Relaxed point defects in Sr8ON4 (F-43m)

Each is one defect in a periodic cell, named by the atoms that it adds and removes. Nearby atoms may have rearranged, and its site needn't be the most stable one. Unless it was free, the lattice is the bulk crystal's, which may come from another functional.

Sr in place of one O atom (N16O3Sr33, charge -3, atomic moments summing to 0.2 μB), loosely relaxed in r2SCAN+rVV10:
52
Lattice="0 10.8991 0 -10.8991 0 0 0 0 10.8991" pbc="T T T"
O -5.478 5.42 0.032
Sr -4.139 1.169 1.19
Sr -1.171 4.153 1.162
Sr -9.727 6.759 1.189
Sr -6.746 9.728 1.164
N -6.662 1.432 1.417
N -9.469 4.235 1.419
N -1.428 6.646 1.421
N -4.254 9.47 1.419
Sr -6.847 4.054 1.492
Sr -4.073 6.824 1.47
Sr -1.746 9.154 1.732
Sr -9.163 1.736 1.764
Sr -1.199 1.171 4.132
Sr -6.808 1.491 4.073
Sr -9.409 4.095 4.077
N -6.761 4.137 4.119
N -4.122 6.777 4.113
Sr -1.483 6.825 4.067
Sr -4.075 9.42 4.07
Sr -9.727 9.7 4.132
N -9.463 1.438 4.234
Sr -4.231 4.244 4.23
Sr -6.654 6.666 4.23
N -1.427 9.472 4.241
O -0.046 5.423 5.471
O -5.481 10.86 5.469
Sr -6.652 4.246 6.642
Sr -4.233 6.665 6.644
Sr -9.712 1.186 6.72
N -1.424 1.427 6.657
N -9.47 9.472 6.656
Sr -1.172 9.727 6.734
Sr -4.079 1.487 6.797
N -4.125 4.134 6.758
Sr -1.498 4.051 6.838
Sr -9.408 6.816 6.795
N -6.762 6.773 6.758
Sr -6.844 9.401 6.838
Sr -1.773 1.73 9.159
Sr -9.166 9.125 9.156
Sr -4.077 4.093 9.405
Sr -6.808 6.818 9.404
N -4.246 1.439 9.453
N -1.422 4.232 9.462
N -9.462 6.652 9.452
N -6.663 9.473 9.464
Sr -6.732 1.183 9.705
Sr -9.713 4.166 9.704
Sr -1.197 6.758 9.722
Sr -4.138 9.702 9.717
Sr -10.882 0.011 10.884

Sr in place of one N atom (N15O4Sr33, charge -1), loosely relaxed in r2SCAN+rVV10:
52
Lattice="0 10.8991 0 -10.8991 0 0 0 0 10.8991" pbc="T T T"
Sr -6.691 4.209 0.71
Sr -1.193 4.234 1.216
Sr -6.664 9.703 1.211
Sr -9.619 1.276 1.291
Sr -4.276 1.259 1.278
Sr -9.639 6.618 1.277
N -6.853 1.411 1.368
N -9.486 4.041 1.362
N -1.329 6.788 1.366
Sr -1.46 9.439 1.432
N -4.11 9.569 1.367
Sr -3.981 6.918 1.462
Sr -7.947 2.954 3.025
N -9.548 1.348 4.042
Sr -1.507 7.011 4.006
Sr -3.887 9.392 4.007
N -1.329 9.569 4.121
Sr -1.212 1.201 4.235
N -4.085 6.814 4.194
Sr -9.698 9.685 4.236
Sr -6.614 0.68 4.317
Sr -10.22 4.287 4.319
Sr -4.043 4.291 4.318
Sr -6.608 6.855 4.319
O -0.34 5.762 5.758
O -5.137 10.56 5.756
Sr -9.634 1.263 6.628
Sr -4.152 6.743 6.743
Sr -1.175 9.723 6.691
N -1.319 1.37 6.799
N -9.528 9.578 6.8
Sr -3.976 1.468 6.943
N -4.07 4.201 6.851
Sr -6.604 4.296 6.851
N -6.694 6.83 6.852
Sr -9.429 6.924 6.943
Sr -1.498 4.013 7.039
Sr -6.886 9.403 7.036
Sr -1.461 1.429 9.446
Sr -3.891 4.01 9.431
Sr -6.889 7.004 9.432
Sr -9.468 9.44 9.447
N -4.104 1.37 9.601
N -1.327 4.111 9.595
N -9.53 6.798 9.599
N -6.788 9.568 9.592
Sr -6.65 1.188 9.674
Sr -9.704 4.251 9.672
Sr -1.181 6.678 9.729
Sr -4.221 9.719 9.731
O -5.207 5.691 10.613
O -0.09 10.809 10.816

O in place of one Sr atom (N16O5Sr31, charge -2), loosely relaxed in r2SCAN+rVV10:
52
Lattice="0 10.8991 0 -10.8991 0 0 0 0 10.8991" pbc="T T T"
O -10.848 0.045 0.097
Sr -3.985 6.912 1.18
Sr -4.213 1.236 1.273
Sr -1.186 4.261 1.27
Sr -9.659 6.683 1.274
N -1.285 6.797 1.316
N -4.094 9.611 1.315
Sr -6.63 9.705 1.27
N -6.769 1.377 1.425
N -9.515 4.126 1.425
Sr -9.401 1.495 1.541
Sr -1.462 9.43 1.475
Sr -6.828 4.063 1.556
N -4.087 6.806 3.448
Sr -1.585 6.891 4.02
Sr -4.003 9.307 4.018
Sr -6.839 1.51 4.093
Sr -9.384 4.053 4.092
N -1.355 9.541 4.135
N -9.531 1.361 4.169
N -6.723 4.171 4.211
Sr -1.196 1.211 4.303
Sr -9.684 9.696 4.301
Sr -4.175 4.403 4.448
Sr -6.49 6.721 4.449
O -4.02 6.874 4.918
O -0.117 5.407 5.407
O -5.486 10.775 5.408
Sr -9.67 1.223 6.724
Sr -1.236 9.655 6.706
N -1.299 1.288 6.843
N -4.087 3.706 6.841
Sr -6.514 4.376 6.758
N -7.19 6.803 6.843
N -9.603 9.595 6.842
Sr -3.991 1.297 6.937
Sr -1.532 3.954 6.939
Sr -9.599 6.905 6.937
Sr -6.938 9.359 6.94
Sr -3.982 3.957 9.384
Sr -6.936 6.913 9.385
Sr -1.442 1.429 9.496
Sr -9.465 9.448 9.496
N -4.098 1.322 9.642
N -1.312 4.082 9.611
N -9.571 6.794 9.643
N -6.812 9.583 9.611
Sr -1.192 6.661 9.7
Sr -4.235 9.7 9.7
Sr -6.64 1.238 9.759
Sr -9.657 4.253 9.759
O -5.524 5.37 10.767

O in place of one Sr atom (N16O5Sr31, charge -4), loosely relaxed in r2SCAN+rVV10:
52
Lattice="0 10.8991 0 -10.8991 0 0 0 0 10.8991" pbc="T T T"
O -5.451 5.46 0.02
Sr -3.975 1.238 1.196
Sr -1.061 4.286 1.182
Sr -9.675 6.935 1.194
Sr -6.622 9.842 1.184
N -1.374 6.864 1.339
N -4.042 9.537 1.337
N -6.315 1.433 1.401
Sr -6.971 3.936 1.41
N -9.469 4.597 1.396
Sr -1.464 9.444 1.36
Sr -3.993 6.92 1.457
O -9.49 1.423 3.39
Sr -6.971 1.457 3.885
Sr -9.458 3.938 3.881
N -6.813 4.101 4.038
Sr -1.44 6.943 3.989
Sr -3.969 9.469 3.99
N -4.151 6.762 4.058
Sr -4.265 4.205 4.164
Sr -6.707 6.65 4.162
N -1.322 9.591 4.167
Sr -1.011 1.244 4.266
Sr -9.669 9.902 4.262
N -9.428 1.484 4.843
O -5.451 0.056 5.377
O -10.853 5.463 5.376
Sr -6.72 4.189 6.582
Sr -4.285 6.632 6.588
N -4.158 4.102 6.722
N -6.815 6.751 6.719
N -1.39 1.371 6.845
N -9.539 9.529 6.845
Sr -4.007 1.492 6.859
Sr -1.448 4.032 6.883
Sr -9.423 6.912 6.858
Sr -6.881 9.461 6.883
Sr -1.215 9.694 6.871
Sr -9.699 1.214 7.06
Sr -1.5 1.396 9.408
Sr -3.99 4.033 9.414
Sr -6.877 6.923 9.411
Sr -9.525 9.407 9.408
N -4.05 1.373 9.491
N -1.366 4.201 9.509
N -9.536 6.857 9.489
N -6.703 9.544 9.51
O -1.309 9.593 9.576
Sr -1.219 6.911 9.661
Sr -4.003 9.687 9.659
Sr -6.608 1.22 9.807
Sr -9.69 4.299 9.807

O in place of one Sr atom (N16O5Sr31, charge -3, atomic moments summing to 0.2 μB), loosely relaxed in r2SCAN+rVV10:
52
Lattice="0 10.8991 0 -10.8991 0 0 0 0 10.8991" pbc="T T T"
O -5.463 5.446 0.013
Sr -3.979 1.238 1.203
Sr -1.082 4.317 1.19
Sr -9.674 6.934 1.2
Sr -6.591 9.826 1.192
N -1.378 6.882 1.34
N -4.025 9.535 1.338
N -6.322 1.424 1.377
Sr -6.984 3.927 1.403
N -9.485 4.591 1.376
Sr -1.468 9.44 1.375
Sr -4.004 6.91 1.453
O -9.519 1.392 3.366
Sr -6.986 1.44 3.862
Sr -9.47 3.923 3.862
N -6.826 4.086 4.037
N -4.145 6.769 4.047
Sr -1.433 6.943 4
Sr -3.97 9.478 3.998
Sr -4.276 4.216 4.162
Sr -6.698 6.635 4.163
N -1.317 9.594 4.177
Sr -1.029 1.241 4.284
Sr -9.671 9.881 4.285
N -9.443 1.467 4.817
O -5.468 0.059 5.37
O -10.852 5.444 5.369
Sr -6.722 4.192 6.583
Sr -4.295 6.618 6.582
N -4.162 4.079 6.717
N -6.834 6.751 6.718
N -1.381 1.372 6.859
Sr -4.003 1.476 6.861
Sr -1.447 4.039 6.893
Sr -9.436 6.91 6.857
N -9.538 9.532 6.861
Sr -6.873 9.465 6.895
Sr -1.217 9.692 6.879
Sr -9.69 1.22 7.037
Sr -1.513 1.41 9.403
Sr -3.98 4.048 9.411
Sr -6.86 6.93 9.413
Sr -9.506 9.399 9.406
N -4.042 1.383 9.496
N -1.352 4.204 9.527
N -9.526 6.868 9.493
N -6.703 9.557 9.529
O -1.264 9.644 9.623
Sr -1.209 6.93 9.658
Sr -3.984 9.699 9.655
Sr -6.59 1.223 9.788
Sr -9.687 4.32 9.788

O in place of one N atom (N15O5Sr32, charge +1), relaxed in r2SCAN+rVV10:
52
Lattice="0 10.8991 0 -10.8991 0 0 0 0 10.8991" pbc="T T T"
O -10.886 0.013 0.004
Sr -4.219 1.207 1.205
Sr -1.204 4.25 1.21
Sr -9.689 6.679 1.207
Sr -6.651 9.697 1.21
N -1.342 6.79 1.343
N -4.111 9.555 1.343
N -6.773 1.381 1.379
N -9.52 4.126 1.383
Sr -3.992 6.904 1.435
Sr -9.434 1.463 1.463
Sr -6.897 4.004 1.451
Sr -1.458 9.443 1.456
Sr -6.897 1.447 4.001
Sr -9.451 4.004 4.003
Sr -1.458 6.903 3.984
Sr -3.994 9.444 3.985
N -9.517 1.385 4.127
O -6.785 4.108 4.108
N -4.152 6.749 4.089
N -1.34 9.557 4.107
Sr -1.202 1.21 4.249
Sr -4.228 4.237 4.228
Sr -6.664 6.668 4.227
Sr -9.686 9.699 4.246
O -5.465 0.004 5.423
O -10.897 5.435 5.423
Sr -9.688 1.209 6.676
N -4.155 4.088 6.739
Sr -6.666 4.232 6.663
N -6.808 6.743 6.738
Sr -4.241 6.654 6.651
Sr -1.212 9.69 6.657
N -1.341 1.346 6.787
N -9.554 9.555 6.785
Sr -3.992 1.437 6.904
Sr -1.462 3.987 6.902
Sr -9.461 6.904 6.903
Sr -6.914 9.441 6.903
Sr -1.457 1.455 9.441
Sr -3.996 3.987 9.437
Sr -6.913 6.9 9.437
Sr -9.442 9.443 9.44
N -4.111 1.348 9.556
N -1.34 4.103 9.559
N -9.553 6.79 9.557
N -6.794 9.555 9.559
Sr -6.65 1.212 9.694
Sr -9.685 4.25 9.696
Sr -1.211 6.658 9.687
Sr -4.239 9.691 9.686
O -5.464 5.434 10.895

O in place of one N atom (N15O5Sr32, charge -1), loosely relaxed in r2SCAN+rVV10:
52
Lattice="0 10.8991 0 -10.8991 0 0 0 0 10.8991" pbc="T T T"
Sr -4.236 1.217 1.211
Sr -1.252 4.239 1.218
Sr -9.679 6.658 1.211
Sr -6.662 9.649 1.218
Sr -6.842 4.06 1.282
N -6.791 1.333 1.395
N -9.567 4.103 1.396
N -1.346 6.794 1.367
Sr -4.025 6.87 1.446
N -4.107 9.549 1.368
Sr -9.427 1.467 1.467
Sr -1.458 9.443 1.458
Sr -6.914 1.466 4.001
Sr -9.431 3.986 4.002
Sr -1.469 6.894 4.001
Sr -4.001 9.432 4.003
N -9.544 1.357 4.139
N -4.145 6.755 4.145
N -1.354 9.542 4.111
O -6.83 4.064 4.23
Sr -4.273 4.228 4.235
Sr -6.672 6.623 4.235
Sr -1.208 1.202 4.255
Sr -9.694 9.693 4.254
O -5.452 0.005 5.423
O -10.895 5.446 5.423
Sr -9.696 1.2 6.679
Sr -6.675 4.223 6.74
Sr -4.251 6.644 6.672
Sr -1.218 9.682 6.651
N -1.354 1.328 6.799
N -4.138 4.079 6.757
N -6.817 6.76 6.756
N -9.571 9.541 6.798
Sr -4.002 1.434 6.904
Sr -1.445 3.973 6.887
Sr -9.463 6.894 6.904
Sr -6.927 9.455 6.887
Sr -1.463 1.448 9.448
Sr -9.448 9.439 9.448
Sr -3.998 3.974 9.456
N -1.337 4.092 9.546
Sr -6.927 6.897 9.455
N -6.805 9.557 9.546
N -4.101 1.306 9.551
N -9.595 6.801 9.551
Sr -6.655 1.212 9.702
Sr -9.682 4.247 9.703
Sr -1.226 6.644 9.715
Sr -4.252 9.675 9.715
O -5.409 5.49 10.803
O -10.894 0.006 10.888

N in place of one Sr atom (N17O4Sr31, charge +1), loosely relaxed in r2SCAN+rVV10:
52
Lattice="0 10.8991 0 -10.8991 0 0 0 0 10.8991" pbc="T T T"
Sr -4.168 1.226 1.22
Sr -1.149 4.265 1.215
Sr -9.628 6.671 1.21
Sr -6.582 9.721 1.228
N -1.251 6.825 1.256
Sr -3.929 6.899 1.283
N -4.04 9.591 1.275
N -6.734 1.366 1.359
N -9.494 4.12 1.357
Sr -9.401 1.49 1.476
Sr -6.822 4.024 1.499
Sr -1.406 9.46 1.456
N -4.045 6.8 3.706
Sr -1.495 6.906 3.943
Sr -6.824 1.491 4.009
Sr -9.371 4.046 4.045
Sr -3.972 9.368 3.975
N -9.494 1.367 4.116
N -1.306 9.549 4.124
N -6.707 4.157 4.169
Sr -6.427 6.653 4.245
Sr -1.15 1.206 4.255
Sr -9.639 9.701 4.267
Sr -4.104 4.379 4.373
O -0.12 5.421 5.406
O -5.47 10.818 5.402
Sr -1.192 9.671 6.639
Sr -9.638 1.205 6.657
Sr -6.424 4.247 6.666
N -1.26 1.262 6.809
N -4.04 3.718 6.796
N -5.927 6.872 6.837
N -9.566 9.535 6.799
Sr -3.931 1.303 6.9
Sr -1.487 3.951 6.909
Sr -9.638 6.882 6.867
N -7.193 6.856 6.866
Sr -6.847 9.481 6.929
Sr -3.962 3.981 9.357
Sr -9.4 9.438 9.447
Sr -1.406 1.466 9.458
Sr -6.858 6.932 9.478
N -4.043 1.282 9.589
N -1.288 4.128 9.561
N -9.552 6.812 9.564
N -6.755 9.585 9.568
Sr -6.588 1.243 9.714
Sr -9.62 4.271 9.692
Sr -1.187 6.649 9.668
Sr -4.221 9.67 9.665
O -5.472 5.413 10.803
O -10.857 0.007 10.894

N in place of one Sr atom (N17O4Sr31, charge -1, atomic moments summing to 0.8 μB), loosely relaxed in r2SCAN+rVV10:
52
Lattice="0 10.8991 0 -10.8991 0 0 0 0 10.8991" pbc="T T T"
O -5.359 5.357 0.023
Sr -4.158 1.249 1.228
Sr -1.173 4.242 1.202
Sr -9.684 6.663 1.204
Sr -6.578 9.754 1.242
N -6.731 1.367 1.342
N -1.271 6.81 1.262
Sr -3.873 6.92 1.298
N -4.009 9.619 1.296
N -9.524 4.097 1.362
Sr -9.391 1.45 1.477
Sr -6.831 3.946 1.459
Sr -1.379 9.46 1.479
N -4.004 6.795 3.702
Sr -6.492 6.628 3.851
Sr -6.804 1.482 4.039
Sr -9.357 4.019 4.048
Sr -1.465 6.888 3.968
Sr -3.955 9.344 3.986
N -9.475 1.333 4.129
N -6.696 4.089 4.053
N -1.276 9.519 4.151
Sr -1.131 1.184 4.26
Sr -4.13 4.378 4.343
Sr -9.595 9.661 4.284
O -5.403 10.826 5.434
O -0.02 5.46 5.47
N -6.922 6.915 6.131
Sr -6.417 4.457 6.614
Sr -9.613 1.195 6.678
Sr -1.165 9.665 6.681
N -1.248 1.27 6.813
N -4.026 3.795 6.778
N -9.549 9.532 6.845
Sr -3.942 1.357 6.903
Sr -1.468 3.964 6.896
Sr -9.454 6.894 6.908
Sr -6.848 9.406 6.898
N -6.92 6.89 7.411
Sr -1.395 1.469 9.444
Sr -3.97 3.979 9.356
N -1.308 4.127 9.546
Sr -9.36 9.435 9.469
N -4.02 1.304 9.594
N -9.606 6.797 9.569
N -6.711 9.603 9.616
Sr -6.574 1.241 9.679
Sr -9.641 4.256 9.685
Sr -1.197 6.665 9.652
Sr -4.184 9.695 9.68
Sr -6.922 6.917 9.771
O -10.851 0.01 10.889

N in place of one Sr atom (N17O4Sr31, charge -3), loosely relaxed in r2SCAN+rVV10:
52
Lattice="0 10.8991 0 -10.8991 0 0 0 0 10.8991" pbc="T T T"
O -10.832 0.058 0.102
Sr -3.999 6.89 1.159
Sr -4.205 1.231 1.273
Sr -1.199 4.29 1.271
Sr -9.659 6.689 1.284
N -1.271 6.816 1.289
N -4.075 9.619 1.289
Sr -6.599 9.694 1.272
N -6.765 1.38 1.428
N -9.512 4.131 1.426
Sr -9.394 1.505 1.545
Sr -1.474 9.419 1.479
Sr -6.805 4.089 1.567
N -4.06 6.834 3.463
Sr -1.575 6.878 4.035
Sr -4.016 9.321 4.038
Sr -6.839 1.521 4.096
Sr -9.376 4.055 4.091
N -1.339 9.554 4.121
N -9.529 1.366 4.166
N -6.749 4.148 4.234
Sr -1.194 1.204 4.301
Sr -9.689 9.702 4.299
Sr -4.17 4.37 4.464
Sr -6.525 6.729 4.459
N -4.059 6.84 4.826
O -0.096 5.389 5.424
O -5.508 10.795 5.426
Sr -9.673 1.215 6.716
Sr -1.239 9.653 6.693
N -1.295 1.297 6.845
Sr -6.482 4.404 6.756
N -9.596 9.594 6.842
Sr -3.99 1.267 6.946
N -4.08 3.663 6.865
Sr -1.542 3.972 6.94
N -7.232 6.804 6.864
Sr -6.923 9.347 6.943
Sr -9.629 6.903 6.953
Sr -3.976 3.954 9.387
Sr -6.943 6.917 9.384
Sr -1.433 1.411 9.497
Sr -9.483 9.457 9.493
N -4.09 1.336 9.646
N -1.31 4.072 9.605
N -6.823 9.584 9.606
Sr -1.186 6.662 9.693
N -9.563 6.802 9.656
Sr -4.233 9.712 9.694
Sr -6.626 1.231 9.77
Sr -9.664 4.264 9.769
O -5.552 5.344 10.711

N in place of one Sr atom (N17O4Sr31, charge -5), relaxed in r2SCAN+rVV10:
52
Lattice="0 10.8991 0 -10.8991 0 0 0 0 10.8991" pbc="T T T"
O -5.481 5.423 0.11
Sr -4.053 1.214 1.28
Sr -1.058 4.228 1.253
Sr -9.687 6.846 1.281
Sr -6.677 9.843 1.255
N -1.405 6.816 1.436
Sr -1.51 9.395 1.432
N -4.089 9.496 1.435
N -6.397 1.423 1.508
Sr -6.986 3.915 1.521
N -9.477 4.503 1.508
Sr -4.041 6.86 1.567
Sr -6.998 1.432 4.011
Sr -9.471 3.904 4.011
Sr -1.478 6.891 4.095
Sr -4.01 9.425 4.095
N -6.839 4.063 4.17
N -4.187 6.714 4.184
Sr -4.319 4.154 4.316
Sr -6.748 6.583 4.315
N -1.39 9.512 4.284
Sr -1.089 1.19 4.372
Sr -9.711 9.814 4.37
N -9.496 1.407 4.611
O -5.482 0.025 5.512
O -10.876 5.422 5.51
Sr -4.33 6.57 6.721
Sr -6.796 4.104 6.793
N -1.414 1.353 6.941
N -4.163 4.049 6.867
N -6.851 6.737 6.866
N -9.552 9.488 6.939
Sr -9.614 1.287 7.02
Sr -4.03 1.456 6.976
Sr -1.479 3.982 6.996
Sr -9.445 6.873 6.975
Sr -6.923 9.423 6.997
Sr -1.221 9.683 6.995
N -8.121 2.782 8.413
Sr -1.522 1.359 9.494
Sr -4.002 3.986 9.521
Sr -6.918 6.901 9.52
Sr -9.538 9.381 9.492
N -4.061 1.352 9.59
N -1.389 4.138 9.6
N -9.552 6.841 9.59
N -6.762 9.514 9.602
O -1.325 9.575 9.663
Sr -6.733 1.268 9.828
Sr -9.634 4.169 9.828
Sr -1.219 6.834 9.761
Sr -4.062 9.685 9.76

N in place of one Sr atom (N17O4Sr31, charge -2, atomic moments summing to 0.6 μB), loosely relaxed in r2SCAN+rVV10:
52
Lattice="0 10.8991 0 -10.8991 0 0 0 0 10.8991" pbc="T T T"
O -10.801 0.058 0.04
O -5.37 5.346 0.034
Sr -4.157 1.248 1.228
Sr -1.169 4.244 1.2
Sr -9.685 6.657 1.219
Sr -6.585 9.768 1.248
N -1.264 6.798 1.284
Sr -3.87 6.921 1.294
N -4.031 9.625 1.326
N -6.726 1.379 1.356
N -9.516 4.096 1.363
Sr -1.39 9.461 1.444
Sr -9.371 1.464 1.496
Sr -6.829 3.952 1.467
N -4.024 6.773 3.693
Sr -6.505 6.63 3.832
Sr -6.797 1.494 4.047
Sr -9.357 4.017 4.045
N -6.697 4.093 4.049
Sr -1.477 6.894 3.978
Sr -3.951 9.323 4.003
N -9.468 1.332 4.135
N -1.262 9.528 4.123
Sr -1.131 1.185 4.258
Sr -4.134 4.356 4.331
Sr -9.595 9.655 4.276
O -5.414 10.838 5.416
O 0.001 5.448 5.45
N -6.944 6.905 6.112
Sr -6.426 4.453 6.609
Sr -9.605 1.199 6.679
Sr -1.167 9.661 6.692
N -1.23 1.296 6.8
N -4.044 3.766 6.762
N -9.522 9.543 6.823
Sr -3.93 1.339 6.902
Sr -1.482 3.976 6.899
Sr -9.469 6.901 6.915
Sr -6.818 9.384 6.904
N -6.927 6.875 7.396
Sr -3.968 3.995 9.339
Sr -1.403 1.431 9.446
N -1.302 4.099 9.55
Sr -9.394 9.444 9.458
N -4.04 1.328 9.599
Sr -1.196 6.674 9.644
N -9.576 6.79 9.594
N -6.746 9.622 9.637
Sr -6.583 1.246 9.69
Sr -9.646 4.258 9.682
Sr -4.181 9.69 9.682
Sr -6.901 6.929 9.752

N in place of one Sr atom (N17O4Sr31, charge -4, atomic moments summing to 0.2 μB), relaxed in r2SCAN+rVV10:
52
Lattice="0 10.8991 0 -10.8991 0 0 0 0 10.8991" pbc="T T T"
O -5.487 5.415 0.112
Sr -4.069 1.217 1.283
Sr -1.078 4.26 1.256
Sr -9.686 6.834 1.284
Sr -6.641 9.822 1.256
N -1.405 6.831 1.432
N -4.07 9.498 1.432
N -6.412 1.408 1.492
Sr -6.998 3.903 1.517
N -9.493 4.49 1.491
Sr -1.521 9.38 1.456
Sr -4.045 6.858 1.567
Sr -7.007 1.422 3.996
Sr -9.481 3.893 3.996
Sr -1.474 6.896 4.099
Sr -4.009 9.426 4.099
N -6.851 4.052 4.166
N -4.183 6.718 4.175
Sr -4.331 4.157 4.313
Sr -6.744 6.571 4.314
N -1.383 9.521 4.284
Sr -1.105 1.188 4.399
Sr -9.716 9.797 4.398
N -9.511 1.391 4.589
O -5.489 0.017 5.504
O -10.885 5.413 5.503
Sr -4.338 6.565 6.716
Sr -6.798 4.101 6.804
N -1.419 1.358 6.947
N -4.154 4.041 6.86
N -6.862 6.745 6.861
N -9.542 9.484 6.946
Sr -9.615 1.289 7.009
Sr -4.037 1.452 6.98
Sr -1.477 3.993 7.008
Sr -9.451 6.867 6.98
Sr -6.908 9.422 7.008
Sr -1.207 9.693 7.012
N -8.134 2.768 8.41
Sr -1.529 1.38 9.477
Sr -4.002 3.996 9.519
Sr -6.905 6.902 9.519
Sr -9.523 9.371 9.477
N -4.049 1.356 9.594
N -1.383 4.139 9.616
N -9.545 6.851 9.594
N -6.766 9.521 9.615
O -1.285 9.621 9.708
Sr -6.709 1.271 9.804
Sr -9.633 4.19 9.804
Sr -1.211 6.843 9.757
Sr -4.06 9.689 9.757

N in place of one O atom (N17O3Sr32, charge +1), relaxed in r2SCAN+rVV10:
52
Lattice="0 10.8991 0 -10.8991 0 0 0 0 10.8991" pbc="T T T"
O -5.41 5.489 0
Sr -4.231 1.207 1.205
Sr -1.211 4.242 1.159
Sr -9.692 6.668 1.205
Sr -6.658 9.688 1.158
Sr -1.546 9.353 1.336
N -6.77 1.382 1.379
N -9.517 4.129 1.378
N -1.355 6.766 1.401
N -4.134 9.543 1.401
Sr -6.87 4.029 1.466
Sr -3.997 6.901 1.5
Sr -9.315 1.584 1.586
Sr -6.868 1.467 4.032
Sr -9.433 4.031 4.032
Sr -1.44 6.931 4.008
Sr -3.968 9.459 4.008
N -9.519 1.381 4.126
N -6.768 4.131 4.147
Sr -1.212 1.164 4.242
N -4.101 6.799 4.174
N -1.37 9.529 4.173
Sr -9.736 9.688 4.241
Sr -4.218 4.261 4.257
Sr -6.638 6.681 4.257
O -5.412 0.014 5.494
O -10.885 5.488 5.495
Sr -9.695 1.204 6.664
Sr -6.64 4.259 6.688
Sr -4.221 6.678 6.679
N -1.354 1.391 6.768
N -4.106 4.168 6.788
N -6.731 6.793 6.788
N -9.508 9.545 6.767
Sr -1.192 9.707 6.846
Sr -3.998 1.504 6.901
Sr -1.441 4.001 6.936
Sr -9.395 6.9 6.901
Sr -6.899 9.458 6.935
Sr -1.548 1.326 9.349
Sr -9.573 9.351 9.349
N -4.13 1.398 9.545
Sr -3.961 4.006 9.456
N -1.363 4.185 9.526
N -9.501 6.769 9.544
Sr -6.892 6.938 9.456
N -6.715 9.537 9.526
N -1.425 9.475 9.469
Sr -6.656 1.168 9.686
Sr -9.731 4.243 9.686
Sr -1.186 6.854 9.71
Sr -4.045 9.713 9.71

N in place of one O atom (N17O3Sr32, charge -1), relaxed in r2SCAN+rVV10:
52
Lattice="0 10.8991 0 -10.8991 0 0 0 0 10.8991" pbc="T T T"
Sr -4.226 1.203 1.199
Sr -1.204 4.221 1.201
Sr -9.698 6.675 1.2
Sr -6.677 9.693 1.2
N -6.764 1.349 1.347
N -9.549 4.137 1.35
N -1.357 6.759 1.348
N -4.14 9.544 1.349
Sr -9.436 1.466 1.463
Sr -6.904 3.994 1.46
Sr -4.002 6.899 1.458
Sr -1.467 9.431 1.465
Sr -6.903 1.459 3.995
Sr -9.443 3.995 3.995
Sr -1.462 6.901 3.995
Sr -4.002 9.437 3.996
N -9.548 1.349 4.136
N -6.793 4.108 4.112
N -4.111 6.787 4.109
N -1.358 9.545 4.141
Sr -1.204 1.203 4.219
Sr -4.243 4.239 4.237
Sr -6.659 6.659 4.237
Sr -9.699 9.694 4.219
O -5.45 0.003 5.443
O 0.001 5.451 5.443
Sr -9.699 1.202 6.67
Sr -6.66 4.238 6.657
Sr -4.244 6.658 6.656
Sr -1.204 9.695 6.674
N -1.356 1.351 6.754
N -4.112 4.108 6.785
N -6.794 6.785 6.784
N -9.549 9.544 6.755
Sr -4.001 1.459 6.898
Sr -1.463 3.995 6.901
Sr -9.444 6.899 6.898
Sr -6.904 9.434 6.9
Sr -1.465 1.465 9.43
Sr -4.001 3.996 9.436
Sr -6.902 6.901 9.435
Sr -9.436 9.434 9.43
N -4.137 1.35 9.544
N -1.357 4.137 9.548
N -9.548 6.761 9.546
N -6.765 9.545 9.546
Sr -6.675 1.203 9.692
Sr -9.699 4.224 9.694
Sr -1.204 6.675 9.692
Sr -4.227 9.694 9.692
N -10.898 0.002 10.894
O -5.45 5.45 10.892

N in place of one O atom (N17O3Sr32, charge -3), relaxed in r2SCAN+rVV10:
52
Lattice="0 10.8991 0 -10.8991 0 0 0 0 10.8991" pbc="T T T"
O -5.436 5.464 0.014
Sr -4.185 1.193 1.187
Sr -1.197 4.241 1.163
Sr -9.703 6.711 1.188
Sr -6.662 9.704 1.162
Sr -1.5 9.403 1.32
N -6.714 1.406 1.407
N -9.495 4.182 1.407
N -1.358 6.765 1.398
N -4.138 9.538 1.397
Sr -6.853 4.049 1.476
Sr -3.992 6.904 1.476
Sr -9.3 1.596 1.607
Sr -6.854 1.469 4.043
Sr -9.427 4.047 4.043
Sr -1.462 6.935 4.022
Sr -3.961 9.441 4.022
N -6.776 4.121 4.122
N -4.144 6.758 4.089
Sr -1.196 1.158 4.236
N -9.494 1.407 4.185
Sr -4.231 4.234 4.236
Sr -6.668 6.666 4.236
N -1.366 9.531 4.182
Sr -9.739 9.705 4.236
O -10.879 5.462 5.449
O -5.438 0.02 5.451
Sr -4.257 6.639 6.636
Sr -9.709 1.187 6.706
Sr -6.663 4.238 6.663
N -1.361 1.404 6.76
N -4.138 4.089 6.768
N -6.808 6.763 6.768
N -9.498 9.535 6.76
Sr -3.99 1.469 6.906
Sr -1.465 4.025 6.935
Sr -9.427 6.906 6.905
Sr -6.879 9.437 6.936
Sr -1.24 9.663 6.925
Sr -1.503 1.323 9.401
Sr -3.962 4.03 9.435
Sr -6.873 6.936 9.435
Sr -9.572 9.399 9.401
N -4.134 1.4 9.534
N -1.361 4.161 9.535
N -9.503 6.769 9.533
N -6.736 9.536 9.535
N -1.328 9.568 9.566
Sr -6.656 1.162 9.706
Sr -9.735 4.247 9.707
Sr -1.239 6.918 9.662
Sr -3.978 9.664 9.661
